Relaxed structures from a DFT study of interstitial Cu at the Σ19 (331)[1-10] symmetric tilt grain boundary in diamond-cubic Si

They can include metastable forms and reference structures, such as a clean host or a free molecule. Learned potentials proposed many of the starting structures, and made any amorphous part.

A periodic cell (CuSi156, net moment 0.2 μB), relaxed in r2SCAN:
157
Lattice="5.7745 8.3901 0 -5.7745 8.3901 0 0 0 32.5489" pbc="T T T"
Si -0.005 4.553 0
Si -1.929 5.887 0
Si 1.92 5.887 0
Si -1.929 12.943 0
Si 1.92 12.943 0
Si -0.005 14.277 0
Si -3.854 8.785 1.188
Si -0.004 8.787 1.189
Si 3.846 8.786 1.188
Si -1.929 7.514 1.651
Si 1.921 7.514 1.651
Si -0.005 15.904 1.651
Si -0.005 3.558 2.199
Si -1.929 11.948 2.2
Si 1.92 11.948 2.2
Si -3.854 10.649 2.593
Si -0.005 10.65 2.597
Si 3.845 10.65 2.595
Si -1.929 6.583 3.746
Si 1.92 6.584 3.746
Si -0.005 14.973 3.746
Si -0.005 5.247 3.898
Si -1.93 13.637 3.901
Si 1.92 13.638 3.901
Si -3.854 9.741 4.804
Si -0.005 9.742 4.811
Si 3.845 9.742 4.808
Si -0.005 0.033 5.18
Si -1.93 8.423 5.181
Si 1.921 8.424 5.181
Si -0.004 4.378 6.093
Si -1.93 12.768 6.097
Si 1.92 12.769 6.098
Si -1.929 3.067 6.431
Si 1.92 3.065 6.426
Si -0.005 11.458 6.435
Si -1.93 7.526 7.342
Si 1.921 7.527 7.342
Si -0.005 15.916 7.341
Si -3.855 6.192 7.629
Si -0.004 6.192 7.622
Si 3.845 6.192 7.628
Si -3.856 10.581 8.621
Si -0.005 10.586 8.634
Si 3.846 10.586 8.629
Si -0.006 0.861 8.918
Si -1.93 9.253 8.918
Si 1.921 9.254 8.918
Si -0.002 5.316 9.817
Si -1.931 13.709 9.826
Si 1.92 13.709 9.828
Si 1.921 4.001 10.146
Si -1.928 4.008 10.156
Si -0.006 12.397 10.167
Si -1.931 8.354 11.079
Si 1.923 8.359 11.08
Si -0.006 16.743 11.08
Si -0.003 7.041 11.431
Si -3.855 7.035 11.453
Si 3.843 7.034 11.453
Si 1.92 3.124 12.334
Si -1.927 3.143 12.353
Si -0.007 11.531 12.367
Si -0.008 1.799 12.518
Si -1.928 10.188 12.52
Si 1.922 10.2 12.517
Si -3.857 6.128 13.666
Si -0.01 6.132 13.65
Si 3.84 6.126 13.665
Si 1.914 4.817 14.029
Si -1.932 4.827 14.057
Si -0.008 13.218 14.067
Si -0.007 0.872 14.62
Si -1.962 9.282 14.633
Si 1.948 9.285 14.622
Si -3.865 7.985 15.086
Si 0.003 8.039 15.054
Si 3.846 7.985 15.086
Si -0.019 2.495 16.275
Si -1.909 3.865 16.275
Si 1.863 3.877 16.275
Cu 0.524 5.981 16.271
Si -1.94 10.928 16.274
Si 1.926 10.914 16.274
Si -0.004 12.234 16.274
Si -3.865 7.983 17.461
Si 0.002 8.036 17.495
Si 3.845 7.983 17.462
Si -0.008 0.869 17.927
Si -1.963 9.28 17.915
Si 1.947 9.282 17.925
Si -1.93 4.823 18.492
Si 1.916 4.813 18.521
Si -0.007 13.215 18.482
Si -3.855 6.124 18.882
Si -0.009 6.128 18.898
Si 3.841 6.123 18.883
Si -0.007 1.793 20.03
Si -1.927 10.182 20.029
Si 1.923 10.195 20.032
Si -1.926 3.138 20.196
Si 1.921 3.119 20.216
Si -0.006 11.526 20.181
Si -3.854 7.029 21.095
Si -0.001 7.035 21.118
Si 3.844 7.028 21.096
Si -1.93 8.348 21.469
Si 1.925 8.353 21.468
Si -0.005 16.736 21.468
Si -1.927 4.002 22.393
Si 1.922 3.995 22.404
Si -0.005 12.391 22.382
Si -0.002 5.31 22.733
Si -1.929 13.702 22.723
Si 1.921 13.703 22.721
Si -0.004 0.855 23.63
Si -1.929 9.246 23.63
Si 1.922 9.248 23.63
Si -3.855 10.575 23.928
Si -0.004 10.58 23.914
Si 3.847 10.579 23.92
Si -3.854 6.187 24.92
Si -0.003 6.187 24.928
Si 3.846 6.186 24.921
Si -1.929 7.52 25.207
Si 1.922 7.521 25.207
Si -0.004 15.91 25.207
Si -1.928 3.062 26.117
Si 1.92 3.06 26.122
Si -0.004 11.453 26.113
Si -0.004 4.373 26.456
Si -1.93 12.763 26.451
Si 1.921 12.764 26.45
Si -0.004 0.029 27.368
Si -1.929 8.419 27.368
Si 1.921 8.42 27.367
Si -3.854 9.737 27.745
Si -0.004 9.739 27.738
Si 3.846 9.738 27.742
Si -1.929 13.634 28.648
Si 1.921 13.635 28.647
Si -0.004 5.244 28.65
Si -1.929 6.58 28.803
Si 1.92 6.58 28.803
Si -0.004 14.97 28.803
Si -3.854 10.648 29.956
Si -0.004 10.648 29.951
Si 3.846 10.648 29.953
Si -1.929 11.947 30.349
Si 1.92 11.947 30.349
Si -0.004 3.557 30.351
Si -1.929 7.513 30.898
Si 1.921 7.513 30.898
Si -0.004 15.903 30.898
Si -3.854 8.784 31.361
Si -0.004 8.786 31.36
Si 3.846 8.785 31.36

A periodic cell (CuSi156, net moment 0.2 μB), relaxed in r2SCAN:
157
Lattice="5.7745 8.3901 0 -5.7745 8.3901 0 0 0 32.5489" pbc="T T T"
Si -0.004 4.553 0.003
Si -1.929 5.887 0.003
Si 1.921 5.887 0.003
Si -1.928 12.943 0.003
Si 1.921 12.943 0.003
Si -0.004 14.277 0.003
Si -3.853 8.784 1.191
Si -0.004 8.786 1.192
Si 3.846 8.785 1.192
Si -1.928 7.513 1.654
Si 1.921 7.513 1.654
Si -0.004 15.903 1.654
Si -0.004 3.557 2.201
Si -1.929 11.947 2.203
Si 1.921 11.947 2.203
Si -3.853 10.648 2.596
Si -0.004 10.648 2.6
Si 3.846 10.649 2.599
Si -1.928 6.581 3.749
Si 1.921 6.581 3.749
Si -0.004 14.971 3.749
Si -0.003 5.245 3.901
Si -1.929 13.635 3.904
Si 1.921 13.635 3.904
Si -3.853 9.737 4.806
Si -0.004 9.739 4.813
Si 3.846 9.739 4.811
Si -0.003 0.03 5.183
Si -1.929 8.42 5.184
Si 1.922 8.421 5.184
Si -0.003 4.373 6.096
Si -1.929 12.764 6.1
Si 1.921 12.765 6.101
Si -1.928 3.063 6.435
Si 1.921 3.061 6.428
Si -0.004 11.454 6.439
Si -1.928 7.521 7.345
Si 1.922 7.522 7.345
Si -0.004 15.911 7.344
Si -3.854 6.188 7.632
Si -0.003 6.187 7.624
Si 3.846 6.187 7.63
Si -3.855 10.576 8.623
Si -0.004 10.581 8.637
Si 3.847 10.58 8.632
Si -0.005 0.856 8.921
Si -1.929 9.247 8.921
Si 1.921 9.249 8.921
Si 0 5.31 9.819
Si -1.929 13.704 9.829
Si 1.921 13.704 9.831
Si 1.923 3.995 10.147
Si -1.926 4.003 10.16
Si -0.005 12.392 10.169
Si -1.931 8.348 11.082
Si 1.924 8.354 11.084
Si -0.005 16.738 11.084
Si -0.002 7.035 11.433
Si -3.855 7.03 11.456
Si 3.844 7.029 11.455
Si 1.921 3.118 12.334
Si -1.926 3.14 12.358
Si -0.007 11.526 12.37
Si -0.007 1.795 12.521
Si -1.927 10.182 12.521
Si 1.923 10.196 12.519
Si -3.858 6.125 13.67
Si -0.011 6.129 13.654
Si 3.84 6.125 13.669
Si 1.914 4.814 14.03
Si -1.933 4.825 14.062
Si -0.009 13.215 14.069
Si -0.007 0.871 14.625
Si -1.965 9.281 14.636
Si 1.947 9.281 14.624
Si -3.866 7.983 15.09
Si 0.002 8.038 15.055
Si 3.845 7.983 15.09
Si -0.021 2.498 16.277
Si -1.92 3.857 16.278
Si 1.864 3.88 16.278
Cu 0.6 6.005 16.275
Si -1.943 10.926 16.277
Si 1.92 10.91 16.277
Si -0.008 12.234 16.278
Si -3.866 7.983 17.465
Si 0.002 8.037 17.499
Si 3.845 7.984 17.465
Si -0.007 0.871 17.93
Si -1.964 9.281 17.919
Si 1.947 9.281 17.93
Si -1.933 4.825 18.493
Si 1.915 4.815 18.525
Si -0.009 13.216 18.486
Si -3.857 6.126 18.886
Si -0.01 6.129 18.9
Si 3.84 6.126 18.886
Si -0.007 1.796 20.033
Si -1.927 10.183 20.034
Si 1.923 10.198 20.035
Si -1.926 3.141 20.198
Si 1.922 3.119 20.222
Si -0.007 11.528 20.185
Si -3.855 7.032 21.099
Si -0.003 7.036 21.121
Si 3.844 7.031 21.1
Si -1.931 8.349 21.473
Si 1.923 8.356 21.471
Si -0.005 16.74 21.472
Si -1.927 4.005 22.395
Si 1.923 3.997 22.409
Si -0.005 12.394 22.386
Si 0 5.312 22.736
Si -1.929 13.706 22.726
Si 1.92 13.706 22.724
Si -0.005 0.858 23.634
Si -1.929 9.249 23.634
Si 1.921 9.251 23.633
Si -3.855 10.578 23.933
Si -0.004 10.582 23.918
Si 3.847 10.582 23.923
Si -3.854 6.19 24.923
Si -0.003 6.189 24.93
Si 3.846 6.189 24.924
Si -1.929 7.522 25.21
Si 1.922 7.524 25.21
Si -0.004 15.913 25.21
Si -1.928 3.065 26.12
Si 1.921 3.062 26.127
Si -0.004 11.456 26.116
Si -0.003 4.375 26.459
Si -1.929 12.766 26.455
Si 1.921 12.767 26.453
Si -0.004 0.031 27.372
Si -1.929 8.421 27.371
Si 1.922 8.422 27.371
Si -3.853 9.739 27.749
Si -0.004 9.74 27.742
Si 3.846 9.741 27.744
Si -0.004 5.246 28.654
Si -1.929 13.636 28.651
Si 1.921 13.636 28.651
Si -1.928 6.582 28.806
Si 1.921 6.582 28.806
Si -0.004 14.972 28.806
Si -3.853 10.648 29.959
Si -0.004 10.649 29.955
Si 3.846 10.649 29.956
Si -0.004 3.557 30.353
Si -1.929 11.948 30.352
Si 1.921 11.948 30.351
Si -1.929 7.514 30.901
Si 1.921 7.514 30.901
Si -0.004 15.904 30.901
Si -3.853 8.785 31.364
Si -0.004 8.786 31.363
Si 3.846 8.786 31.363

A periodic cell (CuSi156, net moment 0.1 μB), relaxed in r2SCAN:
157
Lattice="5.7745 8.3901 0 -5.7745 8.3901 0 0 0 32.5489" pbc="T T T"
Si -3.807 8.962 1.178
Si 0.042 8.962 1.179
Si 3.892 8.962 1.179
Si -1.883 7.691 1.641
Si 1.967 7.691 1.64
Si 0.042 16.082 1.641
Si 0.042 3.735 2.19
Si -1.883 12.126 2.19
Si 1.967 12.126 2.192
Si -3.808 10.826 2.583
Si 0.042 10.826 2.587
Si 3.892 10.826 2.587
Si -1.883 6.76 3.737
Si 1.967 6.76 3.737
Si 0.042 15.151 3.737
Si 0.042 5.424 3.89
Si -1.882 13.815 3.89
Si 1.967 13.814 3.894
Si -3.807 9.918 4.795
Si 0.042 9.919 4.801
Si 3.892 9.919 4.801
Si 0.043 0.21 5.173
Si -1.883 8.6 5.172
Si 1.967 8.6 5.172
Si 0.042 4.556 6.087
Si -1.882 12.947 6.087
Si 1.967 12.946 6.092
Si -1.882 3.244 6.426
Si 1.967 3.245 6.416
Si 0.042 11.634 6.426
Si -1.883 7.704 7.335
Si 1.967 7.703 7.334
Si 0.043 16.094 7.335
Si -3.807 6.37 7.623
Si 0.042 6.37 7.617
Si 3.893 6.37 7.617
Si -3.807 10.762 8.61
Si 0.042 10.763 8.626
Si 3.893 10.763 8.626
Si 0.045 1.042 8.911
Si -1.884 9.431 8.91
Si 1.967 9.43 8.911
Si 0.042 5.498 9.815
Si -1.881 13.888 9.815
Si 1.968 13.888 9.823
Si 1.968 4.183 10.136
Si -1.881 4.185 10.156
Si 0.043 12.575 10.156
Si 0.046 0.147 11.074
Si -1.885 8.537 11.073
Si 1.968 8.536 11.073
Si 0.039 7.219 11.434
Si 3.896 7.22 11.434
Si -3.807 7.214 11.45
Si 1.968 3.309 12.326
Si -1.881 3.32 12.355
Si 0.042 11.71 12.355
Si 0.041 1.982 12.519
Si -1.879 10.371 12.518
Si 1.968 10.376 12.509
Si 0.032 6.317 13.644
Si 3.904 6.318 13.644
Si -3.806 6.308 13.669
Si 1.968 5.026 13.976
Si -1.881 5.006 14.059
Si 0.043 13.396 14.06
Si 0.048 1.05 14.62
Si -1.884 9.439 14.619
Si 1.969 9.45 14.608
Si -3.805 8.175 15.078
Si 0.051 8.175 15.061
Si 3.888 8.176 15.061
Si 1.968 4.091 16.199
Si 0.037 2.697 16.252
Si -1.891 4.026 16.268
Si -1.877 11.086 16.251
Si 1.967 11.073 16.26
Si 0.051 12.416 16.268
Si 0.095 8.138 17.428
Si 3.842 8.139 17.428
Si -3.806 8.171 17.452
Si -0.01 1.016 17.913
Si -1.827 9.405 17.912
Si 1.968 9.447 17.911
Cu -3.808 10.823 17.948
Si -1.886 5.006 18.471
Si 1.968 5.002 18.464
Si 0.048 13.397 18.471
Si -3.806 6.311 18.878
Si 0.042 6.295 18.87
Si 3.894 6.296 18.87
Si 0.027 1.969 20.023
Si -1.865 10.358 20.022
Si 1.967 10.367 20.014
Si -1.889 3.319 20.173
Si 1.967 3.314 20.231
Si 0.049 11.709 20.173
Si -3.806 7.209 21.089
Si 0.048 7.207 21.081
Si 3.888 7.207 21.081
Si 0.04 0.13 21.459
Si -1.877 8.519 21.459
Si 1.968 8.53 21.452
Si -1.883 4.177 22.373
Si 1.97 4.19 22.426
Si 0.045 12.568 22.373
Si 0.036 5.497 22.713
Si -1.873 13.888 22.714
Si 1.969 13.882 22.712
Si 0.04 1.032 23.619
Si -1.878 9.422 23.619
Si 1.968 9.424 23.616
Si -3.806 10.745 23.92
Si 0.044 10.757 23.905
Si 3.892 10.757 23.905
Si -3.806 6.365 24.911
Si 0.042 6.367 24.912
Si 3.894 6.367 24.913
Si -1.882 7.699 25.199
Si 1.968 7.699 25.195
Si 0.045 16.09 25.199
Si -1.882 3.239 26.104
Si 1.968 3.237 26.112
Si 0.043 11.63 26.104
Si 0.043 4.551 26.44
Si -1.882 12.941 26.44
Si 1.968 12.942 26.441
Si 0.044 0.208 27.36
Si -1.882 8.597 27.36
Si 1.968 8.597 27.357
Si -3.807 9.915 27.737
Si 0.043 9.916 27.73
Si 3.892 9.916 27.73
Si 0.042 5.421 28.637
Si -1.883 13.811 28.637
Si 1.967 13.812 28.638
Si -1.882 6.757 28.793
Si 1.967 6.757 28.792
Si 0.042 15.147 28.793
Si -3.807 10.825 29.947
Si 0.042 10.825 29.943
Si 3.892 10.824 29.943
Si 0.042 3.734 30.339
Si -1.882 12.124 30.339
Si 1.967 12.124 30.339
Si -1.883 7.69 30.889
Si 1.967 7.69 30.888
Si 0.042 16.08 30.889
Si -3.808 8.961 31.351
Si 0.042 8.961 31.35
Si 3.892 8.961 31.35
Si 0.041 4.729 32.539
Si -1.883 6.064 32.54
Si 1.967 6.063 32.539
Si -1.882 13.12 32.539
Si 1.967 13.119 32.54
Si 0.042 14.454 32.54

A periodic cell (CuSi156), relaxed in r2SCAN:
157
Lattice="5.7745 8.3901 0 -5.7745 8.3901 0 0 0 32.5489" pbc="T T T"
Si -0.001 4.556 0.003
Si -1.925 5.89 0.003
Si 1.924 5.89 0.003
Si -1.925 12.946 0.003
Si 1.924 12.946 0.001
Si 0 14.28 0.003
Si -3.85 8.788 1.192
Si 0 8.788 1.192
Si 3.849 8.788 1.192
Si -1.925 7.517 1.654
Si 1.924 7.517 1.654
Si -0.001 15.907 1.655
Si -0.001 3.56 2.204
Si -1.925 11.95 2.204
Si 1.924 11.951 2.201
Si -3.85 10.651 2.6
Si 0 10.652 2.6
Si 3.849 10.652 2.6
Si -1.925 6.583 3.751
Si 1.924 6.583 3.751
Si -0.001 14.974 3.751
Si 0 5.247 3.906
Si -1.926 13.637 3.906
Si 1.924 13.637 3.903
Si -3.85 9.74 4.813
Si 0 9.743 4.813
Si 3.848 9.742 4.813
Si -0.003 0.034 5.186
Si -1.924 8.424 5.186
Si 1.924 8.423 5.186
Si -0.001 4.377 6.104
Si -1.926 12.767 6.104
Si 1.924 12.764 6.099
Si -1.925 3.064 6.441
Si 1.924 3.064 6.437
Si -0.001 11.455 6.44
Si -1.922 7.525 7.347
Si 1.923 7.524 7.348
Si -0.005 15.915 7.347
Si -3.85 6.197 7.612
Si 0 6.189 7.635
Si 3.847 6.19 7.634
Si -3.852 10.578 8.635
Si -0.001 10.579 8.639
Si 3.848 10.578 8.639
Si 0 0.858 8.926
Si -1.928 9.249 8.925
Si 1.923 9.247 8.928
Si 0.002 5.316 9.834
Si -1.931 13.708 9.834
Si 1.923 13.693 9.794
Si -1.925 4.008 10.156
Si 1.922 3.996 10.162
Si -0.004 12.399 10.156
Si 1.923 8.348 11.088
Si -1.908 8.352 11.09
Si -0.019 16.743 11.09
Si -3.852 7 11.454
Si 0.008 7.021 11.468
Si 3.839 7.022 11.469
Si 1.921 3.141 12.366
Si -1.989 3.188 12.367
Si 0.055 11.575 12.365
Si -0.083 1.844 12.512
Si -1.851 10.232 12.514
Si 1.921 10.182 12.531
Cu -3.857 8.992 12.895
Si -3.853 6.117 13.69
Si 0.002 6.117 13.678
Si 3.841 6.117 13.678
Si -1.929 4.834 14.092
Si 1.921 4.814 14.084
Si -0.003 13.222 14.089
Si -0.034 0.871 14.628
Si -1.9 9.258 14.628
Si 1.922 9.257 14.629
Si -3.855 7.969 15.127
Si 0.01 7.976 15.09
Si 3.831 7.976 15.09
Si -0.004 2.501 16.278
Si -1.93 3.829 16.285
Si 1.92 3.831 16.282
Si -1.931 10.89 16.276
Si 1.921 10.885 16.276
Si -0.004 12.217 16.283
Si -3.854 8.017 17.505
Si -0.001 7.985 17.463
Si 3.844 7.985 17.463
Si -0.017 0.876 17.93
Si -1.915 9.266 17.929
Si 1.922 9.257 17.925
Si -1.927 4.825 18.484
Si 1.921 4.825 18.484
Si -0.006 13.214 18.483
Si -3.854 6.122 18.878
Si -0.003 6.126 18.877
Si 3.846 6.126 18.878
Si -0.007 1.807 20.028
Si -1.925 10.196 20.027
Si 1.922 10.19 20.023
Si -1.932 3.14 20.187
Si 1.922 3.138 20.183
Si 0 11.53 20.187
Si -3.852 7.036 21.091
Si -0.002 7.033 21.091
Si 3.847 7.033 21.091
Si -1.926 8.354 21.461
Si 1.923 8.353 21.463
Si -0.003 16.744 21.462
Si -1.928 4.008 22.384
Si 1.923 4.007 22.382
Si 0 12.398 22.384
Si -0.002 5.319 22.718
Si -1.926 13.71 22.718
Si 1.923 13.712 22.72
Si -0.002 0.862 23.624
Si -1.926 9.252 23.624
Si 1.923 9.251 23.625
Si -3.851 10.585 23.913
Si -0.001 10.585 23.913
Si 3.848 10.585 23.913
Si -3.851 6.195 24.919
Si -0.001 6.193 24.918
Si 3.848 6.193 24.918
Si -1.925 7.528 25.204
Si 1.924 7.527 25.205
Si -0.002 15.918 25.204
Si -1.926 3.069 26.112
Si 1.924 3.068 26.112
Si -0.001 11.459 26.112
Si -0.001 4.381 26.449
Si -1.926 12.771 26.449
Si 1.924 12.771 26.449
Si -0.001 0.036 27.367
Si -1.925 8.426 27.366
Si 1.924 8.425 27.367
Si -3.85 9.745 27.739
Si 0 9.745 27.74
Si 3.849 9.745 27.74
Si -0.001 5.25 28.647
Si -1.925 13.64 28.647
Si 1.924 13.641 28.647
Si -1.925 6.587 28.803
Si 1.924 6.587 28.804
Si -0.001 14.977 28.803
Si -3.85 10.653 29.953
Si 0 10.653 29.954
Si 3.849 10.653 29.954
Si -0.001 3.562 30.349
Si -1.925 11.952 30.35
Si 1.924 11.953 30.349
Si -1.925 7.518 30.901
Si 1.925 7.518 30.901
Si -0.001 15.908 30.901
Si -3.85 8.789 31.363
Si 0 8.79 31.363
Si 3.849 8.79 31.363
